Relaxed structures: P63/mmc V2AlC(0001) on I-42m Cu2CdSiTe4(001)

15 cells of V2AlC(0001) on 3 of Cu2CdSiTe4(001), with [11-20] along [110]; the film is strained by +4.1% and +0.2% in the plane and −1.4% along its normal. The learned potential PET-MAD placed the film on the substrate, for up to three pairs of terminations. DFT then relaxed up to 6 Å on each side of the interface, with the rest of the substrate held and the rest of the film rigid, and the same atoms of each slab alone.

The interface (30 Al, 30 C, 12 Cd, 24 Cu, 12 Si, 48 Te and 60 V atoms), relaxed in r2SCAN+rVV10:
216
Lattice="6.1193 6.1193 0 -12.2386 6.1193 0 0 0 48" pbc="T T F"
Te -1.181 1.543 7.015
Te -4.917 4.6 7.011
Te 1.202 4.6 7.011
Cu -9.184 6.152 7.007
Cu -3.065 6.152 7.007
Cu 3.054 6.151 7.007
Te -7.3 7.663 7.015
Te -1.181 7.663 7.015
Te -4.917 10.719 7.011
Si -0.002 0.001 8.647
Cd -3.066 3.055 8.552
Cd 3.054 3.055 8.552
Si -6.122 6.121 8.647
Si -0.002 6.121 8.647
Cd -3.066 9.174 8.552
Te -7.547 4.713 10.216
Te -1.428 4.713 10.216
Te 4.691 4.713 10.216
Te -10.816 7.525 10.221
Te -4.696 7.525 10.221
Te 1.423 7.525 10.221
Cu -6.119 3.06 11.569
Cu 0 3.06 11.569
Cu -9.179 6.119 11.569
Cu -3.06 6.119 11.569
Cu 3.06 6.119 11.569
Cu -6.119 9.179 11.569
Te -1.655 1.655 12.925
Te -4.465 4.465 12.925
Te 1.655 4.465 12.925
Te -7.774 7.774 12.925
Te -1.655 7.774 12.925
Te -4.465 10.584 12.925
Cd 0 0 14.516
Si -3.06 3.06 14.516
Si 3.06 3.06 14.516
Cd -6.119 6.119 14.516
Cd 0 6.119 14.516
Si -3.06 9.179 14.516
Te 1.655 1.655 16.107
Te -7.774 4.465 16.107
Te -1.655 4.465 16.107
Te 4.465 4.465 16.107
Te -4.465 7.774 16.107
Te 1.655 7.774 16.107
Cu -6.119 3.06 17.463
Cu 0 3.06 17.463
Cu -9.179 6.119 17.463
Cu -3.06 6.119 17.463
Cu 3.06 6.119 17.463
Cu -6.119 9.179 17.463
Te -1.405 1.405 18.819
Te -4.714 4.714 18.819
Te 1.405 4.714 18.819
Te -7.524 7.524 18.819
Te -1.405 7.524 18.819
Te -4.714 10.834 18.819
Si 0 0 20.41
Cd -3.06 3.06 20.41
Cd 3.06 3.06 20.41
Si -6.119 6.119 20.41
Si 0 6.119 20.41
Cd -3.06 9.179 20.41
Te 1.405 1.405 22.001
Te -7.524 4.714 22.001
Te -1.405 4.714 22.001
Te 4.714 4.714 22.001
Te -4.714 7.524 22.001
Te 1.405 7.524 22.001
Cu -6.119 3.06 23.357
Cu 0 3.06 23.357
Cu -9.179 6.119 23.357
Cu -3.06 6.119 23.357
Cu 3.06 6.119 23.357
Cu -6.119 9.179 23.357
Te 1.615 4.497 24.633
Te -1.636 7.733 24.567
Te -7.645 7.657 24.689
Te -4.483 10.638 24.827
Te -4.626 4.628 24.868
Te -1.596 1.571 25.017
Cd 0.803 7.047 25.812
Si -3.513 8.648 25.97
Si -9.06 9.177 25.994
Si -3.44 2.875 26.289
Cd -5.455 5.441 27.709
Cd -0.683 0.493 27.796
Te -2.336 5.575 28.017
Cu -3.942 7.723 28.042
Te -1.345 9.183 28.041
Te 0.243 3.367 28.129
Te -8.589 6.309 28.082
Cu 1.434 8.443 28.124
Te -6.025 9.666 28.129
Te 2.439 5.85 28.19
Cu -9.206 8.941 28.212
V -3.101 2.848 30.169
V -5.901 3.613 30.185
V 1.852 4.051 30.218
V -8.767 4.46 30.166
V -1.005 4.86 30.212
V -3.899 5.749 30.157
V -6.739 6.518 30.191
V -1.868 7.681 30.164
V -5.562 11.386 30.223
V -0.205 1.955 30.261
V 3.918 6.122 30.296
V 1.037 6.926 30.267
V -9.6 7.334 30.268
V -4.761 8.575 30.278
V -7.56 9.376 30.3
C -4.269 4.057 31.233
C -7.146 4.865 31.22
C -3.064 8.933 31.25
C 1.412 2.421 31.316
C -1.43 3.23 31.252
C 3.471 4.476 31.332
C 0.622 5.274 31.29
C -10.004 5.665 31.267
C -2.259 6.078 31.292
C -5.116 6.92 31.294
C 2.658 7.334 31.293
C -7.962 7.711 31.3
C -0.228 8.133 31.268
C -0.591 0.359 31.381
C -5.925 9.777 31.375
V -5.506 5.256 32.348
V -1.839 1.622 32.402
V -4.695 2.433 32.379
V 0.204 3.645 32.391
V -2.655 4.45 32.366
V 2.238 5.683 32.409
V -8.357 6.059 32.38
V -0.624 6.496 32.376
V -11.202 6.892 32.412
V -3.473 7.308 32.375
V -6.331 8.101 32.419
V -9.19 8.944 32.417
V -1.43 9.347 32.359
V -4.252 10.175 32.398
V -7.133 10.983 32.446
Al -0.184 1.987 34.533
Al -3.04 2.803 34.533
Al -5.895 3.619 34.533
Al 1.856 4.026 34.533
Al -8.751 4.435 34.533
Al -1 4.842 34.533
Al -3.856 5.658 34.533
Al 3.896 6.066 34.533
Al -6.711 6.474 34.533
Al 1.04 6.882 34.533
Al -9.567 7.29 34.533
Al -1.816 7.698 34.533
Al -4.671 8.514 34.533
Al -7.527 9.33 34.533
Al -5.487 11.37 34.533
V -1.826 1.589 36.665
V -4.682 2.405 36.665
V 0.214 3.629 36.665
V -2.642 4.445 36.665
V -5.497 5.261 36.665
V 2.254 5.668 36.665
V -8.353 6.077 36.665
V -0.602 6.484 36.665
V -11.209 6.892 36.665
V -3.458 7.3 36.665
V -6.313 8.116 36.665
V -9.169 8.932 36.665
V -1.418 9.34 36.665
V -4.274 10.156 36.665
V -7.129 10.972 36.665
C -0.604 0.368 37.769
C 1.436 2.408 37.769
C -1.42 3.223 37.769
C -4.276 4.039 37.769
C 3.476 4.447 37.769
C -7.131 4.855 37.769
C 0.62 5.263 37.769
C -9.987 5.671 37.769
C -2.236 6.079 37.769
C -5.091 6.895 37.769
C 2.66 7.303 37.769
C -7.947 7.711 37.769
C -0.196 8.119 37.769
C -3.052 8.935 37.769
C -5.907 9.751 37.769
V -0.197 2.001 38.867
V -3.053 2.817 38.867
V -5.909 3.633 38.867
V 1.843 4.041 38.867
V -8.764 4.449 38.867
V -1.013 4.857 38.867
V -3.869 5.673 38.867
V 3.882 6.081 38.867
V -6.724 6.489 38.867
V 1.027 6.897 38.867
V -9.58 7.305 38.867
V -1.829 7.713 38.867
V -4.685 8.528 38.867
V -7.54 9.344 38.867
V -5.501 11.384 38.867
Al -1.832 1.608 41.053
Al -4.687 2.424 41.053
Al 0.208 3.648 41.053
Al -2.647 4.464 41.053
Al -5.503 5.28 41.053
Al 2.248 5.688 41.053
Al -8.359 6.096 41.053
Al -0.608 6.504 41.053
Al -11.214 6.912 41.053
Al -3.463 7.319 41.053
Al -6.319 8.135 41.053
Al -9.175 8.951 41.053
Al -1.424 9.359 41.053
Al -4.279 10.175 41.053
Al -7.135 10.991 41.053

The strained slab of P63/mmc V2AlC(0001) alone (30 Al, 30 C and 60 V atoms), relaxed in r2SCAN+rVV10:
120
Lattice="6.1193 6.1193 0 -12.2386 6.1193 0 0 0 24" pbc="T T F"
V -0.169 2.055 6.59
V -3.024 2.871 6.59
V -5.88 3.687 6.59
V 1.871 4.095 6.59
V -8.736 4.503 6.59
V -0.985 4.91 6.59
V -3.84 5.726 6.59
V 3.911 6.134 6.59
V -6.696 6.542 6.59
V 1.055 6.95 6.59
V -9.552 7.358 6.59
V -1.8 7.766 6.59
V -4.656 8.582 6.59
V -7.512 9.398 6.59
V -5.472 11.438 6.59
C -0.571 0.417 7.595
C 1.468 2.457 7.595
C -1.387 3.272 7.595
C -4.243 4.088 7.595
C 3.508 4.496 7.595
C -7.099 4.904 7.595
C 0.653 5.312 7.595
C -9.954 5.72 7.595
C -2.203 6.128 7.595
C -5.059 6.944 7.595
C 2.692 7.352 7.595
C -7.915 7.76 7.595
C -0.163 8.168 7.595
C -3.019 8.984 7.595
C -5.875 9.8 7.595
V -1.793 1.638 8.728
V -4.648 2.454 8.728
V 0.247 3.677 8.728
V -2.608 4.493 8.728
V -5.464 5.309 8.728
V 2.287 5.717 8.728
V -8.32 6.125 8.728
V -0.569 6.533 8.728
V -11.175 6.941 8.728
V -3.424 7.349 8.728
V -6.28 8.165 8.728
V -9.136 8.981 8.728
V -1.385 9.389 8.728
V -4.24 10.205 8.728
V -7.096 11.021 8.728
Al -0.146 2.03 10.874
Al -3.001 2.846 10.874
Al -5.857 3.662 10.874
Al 1.894 4.069 10.874
Al -8.713 4.477 10.874
Al -0.961 4.885 10.874
Al -3.817 5.701 10.874
Al 3.934 6.109 10.874
Al -6.673 6.517 10.874
Al 1.078 6.925 10.874
Al -9.528 7.333 10.874
Al -1.777 7.741 10.874
Al -4.633 8.557 10.874
Al -7.489 9.373 10.874
Al -5.449 11.413 10.874
V -1.787 1.632 13.007
V -4.643 2.448 13.007
V 0.252 3.672 13.007
V -2.603 4.488 13.007
V -5.459 5.303 13.007
V 2.292 5.711 13.007
V -8.315 6.119 13.007
V -0.564 6.527 13.007
V -11.17 6.935 13.007
V -3.419 7.343 13.007
V -6.275 8.159 13.007
V -9.131 8.975 13.007
V -1.379 9.383 13.007
V -4.235 10.199 13.007
V -7.091 11.015 13.007
C -0.565 0.411 14.111
C 1.474 2.45 14.111
C -1.381 3.266 14.111
C -4.237 4.082 14.111
C 3.514 4.49 14.111
C -7.093 4.898 14.111
C 0.658 5.306 14.111
C -9.948 5.714 14.111
C -2.197 6.122 14.111
C -5.053 6.938 14.111
C 2.698 7.346 14.111
C -7.909 7.754 14.111
C -0.157 8.162 14.111
C -3.013 8.978 14.111
C -5.869 9.793 14.111
V -0.159 2.044 15.209
V -3.014 2.86 15.209
V -5.87 3.676 15.209
V 1.881 4.084 15.209
V -8.726 4.492 15.209
V -0.975 4.9 15.209
V -3.83 5.716 15.209
V 3.921 6.124 15.209
V -6.686 6.532 15.209
V 1.065 6.94 15.209
V -9.542 7.348 15.209
V -1.79 7.755 15.209
V -4.646 8.571 15.209
V -7.502 9.387 15.209
V -5.462 11.427 15.209
Al -1.793 1.651 17.395
Al -4.649 2.467 17.395
Al 0.247 3.691 17.395
Al -2.609 4.507 17.395
Al -5.465 5.323 17.395
Al 2.286 5.731 17.395
Al -8.32 6.139 17.395
Al -0.569 6.546 17.395
Al -11.176 6.955 17.395
Al -3.425 7.362 17.395
Al -6.28 8.178 17.395
Al -9.136 8.994 17.395
Al -1.385 9.402 17.395
Al -4.241 10.218 17.395
Al -7.096 11.034 17.395
